Relaxed structures: R-3m NaHoS2(10-14) on P63/mmc MoSe2(0001)

3 cells of NaHoS2(10-14) on 10 of MoSe2(0001), with [3-2-1-1] along [5-4-10]; the film is strained by +2.5% and −1.6% in the plane and +0.1% along its normal. The learned potential PET-MAD placed the film on the substrate, for up to three pairs of terminations. DFT then relaxed up to 6 Å on each side of the interface, with the rest of the substrate held and the rest of the film rigid, and the same atoms of each slab alone.

The interface (21 Ho, 40 Mo, 21 Na, 42 S and 80 Se atoms), relaxed in r2SCAN+rVV10:
204
Lattice="-1.655 8.5995 0 -9.9299 -5.733 0 0 0 57.6" pbc="T T F"
Se -9.925 -1.911 7.162
Se -6.615 -1.911 7.162
Se -8.27 0.955 7.162
Se -4.96 0.955 7.162
Se -1.65 0.955 7.162
Se -9.925 3.822 7.162
Se -6.615 3.822 7.162
Se -3.305 3.822 7.162
Se -4.96 6.688 7.162
Se -1.65 6.688 7.162
Mo -9.927 -3.823 8.817
Mo -8.272 -0.956 8.817
Mo -4.962 -0.956 8.817
Mo -9.927 1.91 8.817
Mo -6.617 1.91 8.817
Mo -3.307 1.91 8.817
Mo -8.272 4.777 8.817
Mo -4.962 4.777 8.817
Mo -1.652 4.777 8.817
Mo -3.307 7.643 8.817
Se -9.928 -1.913 10.466
Se -6.617 -1.912 10.466
Se -8.273 0.954 10.466
Se -4.963 0.954 10.466
Se -1.653 0.954 10.466
Se -9.928 3.82 10.466
Se -6.617 3.821 10.466
Se -3.308 3.82 10.466
Se -4.963 6.687 10.466
Se -1.653 6.687 10.466
Se -9.93 -3.822 13.751
Se -6.62 -3.822 13.751
Se -8.275 -0.956 13.751
Se -4.965 -0.956 13.751
Se -1.655 -0.956 13.751
Se -9.93 1.911 13.751
Se -6.62 1.911 13.751
Se -3.31 1.911 13.751
Se -4.965 4.777 13.751
Se -1.655 4.778 13.751
Mo -8.275 -4.777 15.41
Mo -9.93 -1.911 15.41
Mo -6.62 -1.911 15.41
Mo -3.31 -1.911 15.41
Mo -8.275 0.955 15.41
Mo -4.965 0.955 15.41
Mo -1.655 0.956 15.41
Mo -6.62 3.822 15.41
Mo -3.31 3.822 15.41
Mo -1.655 6.689 15.41
Se -9.93 -3.822 17.069
Se -6.62 -3.822 17.069
Se -8.275 -0.956 17.069
Se -4.965 -0.956 17.069
Se -1.655 -0.956 17.069
Se -9.93 1.911 17.069
Se -6.62 1.911 17.069
Se -3.31 1.911 17.069
Se -4.965 4.777 17.069
Se -1.655 4.778 17.069
Se -8.275 -4.777 20.314
Se -9.93 -1.911 20.314
Se -6.62 -1.911 20.314
Se -3.31 -1.911 20.314
Se -8.275 0.955 20.314
Se -4.965 0.955 20.314
Se -1.655 0.956 20.314
Se -6.62 3.822 20.314
Se -3.31 3.822 20.314
Se -1.655 6.689 20.314
Mo -9.93 -3.822 21.973
Mo -6.62 -3.822 21.973
Mo -8.275 -0.956 21.973
Mo -4.965 -0.956 21.973
Mo -1.655 -0.956 21.973
Mo -9.93 1.911 21.973
Mo -6.62 1.911 21.973
Mo -3.31 1.911 21.973
Mo -4.965 4.777 21.973
Mo -1.655 4.778 21.973
Se -8.275 -4.777 23.632
Se -9.93 -1.911 23.632
Se -6.62 -1.911 23.632
Se -3.31 -1.911 23.632
Se -8.275 0.955 23.632
Se -4.965 0.955 23.632
Se -1.655 0.956 23.632
Se -6.62 3.822 23.632
Se -3.31 3.822 23.632
Se -1.655 6.689 23.632
Se -9.939 -3.822 26.871
Se -6.621 -3.816 26.874
Se -8.285 -0.964 26.869
Se -4.968 -0.956 26.881
Se -1.665 -0.951 26.876
Se -9.944 1.914 26.862
Se -6.634 1.913 26.874
Se -3.326 1.91 26.88
Se -4.976 4.781 26.884
Se -1.674 4.769 26.875
Mo -8.279 -4.773 28.525
Mo -9.943 -1.915 28.529
Mo -6.626 -1.907 28.534
Mo -3.311 -1.907 28.541
Mo -8.297 0.948 28.515
Mo -4.984 0.953 28.533
Mo -1.661 0.961 28.533
Mo -6.632 3.824 28.537
Mo -3.329 3.818 28.539
Mo -1.663 6.686 28.522
Se -9.928 -3.824 30.186
Se -6.628 -3.813 30.189
Se -8.291 -0.959 30.183
Se -4.963 -0.953 30.196
Se -1.639 -0.944 30.189
Se -9.944 1.915 30.174
Se -6.659 1.9 30.182
Se -3.329 1.899 30.191
Se -4.979 4.782 30.199
Se -1.669 4.775 30.186
Na -9.073 -2.381 33.425
S -1.687 1.813 33.372
S -5.532 2.792 33.382
S -9.428 3.729 33.37
Na -2.998 4.306 33.418
Na -6.87 5.268 33.432
S -6.487 -0.764 33.52
S -10.329 0.183 33.511
S -4.295 6.857 33.529
Ho -4.064 0.587 33.57
Ho -7.914 1.558 33.57
Ho -1.868 8.219 33.563
Ho -6.535 -0.894 36.228
Ho -10.395 0.058 36.223
S -4.122 0.453 36.195
S -7.982 1.414 36.194
Na -1.561 1.999 36.222
Na -5.417 2.961 36.227
Na -9.291 3.913 36.221
Ho -4.332 6.742 36.229
S -1.919 8.092 36.189
S -8.936 -2.207 36.319
S -2.865 4.481 36.32
S -6.735 5.436 36.322
Ho -8.968 -2.254 39.038
S -6.551 -0.921 38.962
S -10.413 0.034 38.962
Na -4.004 0.612 39.038
Na -7.865 1.567 39.038
Ho -2.9 4.435 39.038
Ho -6.761 5.39 39.038
S -4.345 6.723 38.962
Na -1.797 8.256 39.038
S -1.457 2.146 39.114
S -5.319 3.101 39.114
S -9.18 4.057 39.114
S -9.019 -2.305 41.763
Na -6.472 -0.771 41.839
Na -10.333 0.185 41.839
Ho -1.506 2.096 41.839
Ho -5.368 3.051 41.839
Ho -9.229 4.007 41.839
S -2.951 4.384 41.763
S -6.813 5.339 41.763
Na -4.265 6.873 41.839
S -3.925 0.763 41.914
S -7.787 1.718 41.914
S -1.718 8.407 41.914
Na -8.94 -2.154 44.639
Ho -3.974 0.713 44.639
Ho -7.836 1.669 44.639
S -1.558 2.045 44.563
S -5.419 3.001 44.563
S -9.281 3.956 44.563
Na -2.872 4.534 44.639
Na -6.733 5.49 44.639
Ho -1.767 8.357 44.639
S -6.393 -0.62 44.715
S -10.255 0.335 44.715
S -4.186 7.024 44.715
S -4.007 0.664 47.384
S -7.869 1.619 47.384
S -1.801 8.308 47.384
S -8.832 -2.032 47.475
Ho -6.414 -0.661 47.474
Ho -10.275 0.294 47.474
Na -1.459 2.167 47.484
Na -5.321 3.122 47.484
Na -9.183 4.078 47.484
S -2.764 4.657 47.475
S -6.626 5.612 47.475
Ho -4.207 6.983 47.474
Ho -8.892 -2.188 50.117
Ho -2.823 4.501 50.117
Ho -6.685 5.457 50.117
S -6.478 -0.808 50.203
S -10.339 0.147 50.203
S -4.271 6.836 50.203
Na -3.89 0.799 50.28
Na -7.752 1.755 50.28
Na -1.683 8.444 50.28
S -1.334 2.316 50.405
S -5.195 3.272 50.405
S -9.057 4.227 50.405

The strained slab of R-3m NaHoS2(10-14) alone (21 Ho, 21 Na and 42 S atoms), relaxed in r2SCAN+rVV10:
84
Lattice="-1.655 8.5995 0 -9.9299 -5.733 0 0 0 30.24" pbc="T T F"
S -1.696 1.82 6.588
S -5.557 2.775 6.587
S -9.419 3.73 6.588
Na -9.084 -2.383 6.687
Na -3.015 4.307 6.688
Na -6.877 5.261 6.689
S -6.474 -0.756 6.784
S -10.336 0.199 6.784
S -4.268 6.888 6.784
Ho -4.063 0.607 6.883
Ho -7.925 1.561 6.883
Ho -1.857 8.251 6.883
Ho -6.538 -0.904 9.5
Ho -10.4 0.051 9.5
S -4.123 0.457 9.493
S -7.985 1.412 9.492
Na -1.562 2.006 9.485
Na -5.424 2.962 9.482
Na -9.285 3.917 9.481
Ho -4.331 6.74 9.5
S -1.916 8.101 9.492
S -8.94 -2.212 9.591
S -2.872 4.477 9.591
S -6.733 5.432 9.591
S -6.558 -0.938 12.244
S -10.419 0.017 12.244
S -4.351 6.706 12.244
Ho -8.974 -2.271 12.32
Na -4.01 0.595 12.32
Na -7.872 1.551 12.32
Ho -2.906 4.418 12.32
Ho -6.768 5.373 12.32
Na -1.804 8.239 12.32
S -1.464 2.129 12.396
S -5.325 3.084 12.396
S -9.187 4.04 12.396
S -9.026 -2.321 15.044
S -2.958 4.367 15.044
S -6.819 5.323 15.044
Na -6.478 -0.788 15.12
Na -10.34 0.168 15.12
Ho -1.512 2.079 15.12
Ho -5.374 3.035 15.12
Ho -9.236 3.99 15.12
Na -4.272 6.856 15.12
S -3.932 0.746 15.196
S -7.793 1.701 15.196
S -1.725 8.39 15.196
S -1.564 2.029 17.844
S -5.426 2.984 17.844
S -9.287 3.94 17.844
Na -8.946 -2.171 17.92
Ho -3.98 0.696 17.92
Ho -7.842 1.652 17.92
Na -2.878 4.518 17.92
Na -6.74 5.473 17.92
Ho -1.774 8.34 17.92
S -6.399 -0.637 17.996
S -10.261 0.318 17.996
S -4.193 7.007 17.996
S -4.014 0.647 20.666
S -7.875 1.603 20.666
S -1.807 8.291 20.666
S -8.839 -2.049 20.756
Ho -6.42 -0.678 20.756
Ho -10.282 0.278 20.756
Na -1.466 2.15 20.766
Na -5.327 3.106 20.766
Na -9.189 4.061 20.766
S -2.77 4.64 20.756
S -6.632 5.596 20.756
Ho -4.213 6.966 20.756
Ho -8.898 -2.204 23.398
Ho -2.83 4.484 23.398
Ho -6.691 5.44 23.398
S -6.484 -0.825 23.484
S -10.346 0.131 23.484
S -4.278 6.819 23.484
Na -3.896 0.783 23.561
Na -7.758 1.738 23.561
Na -1.69 8.427 23.561
S -1.34 2.3 23.686
S -5.202 3.255 23.686
S -9.063 4.211 23.686
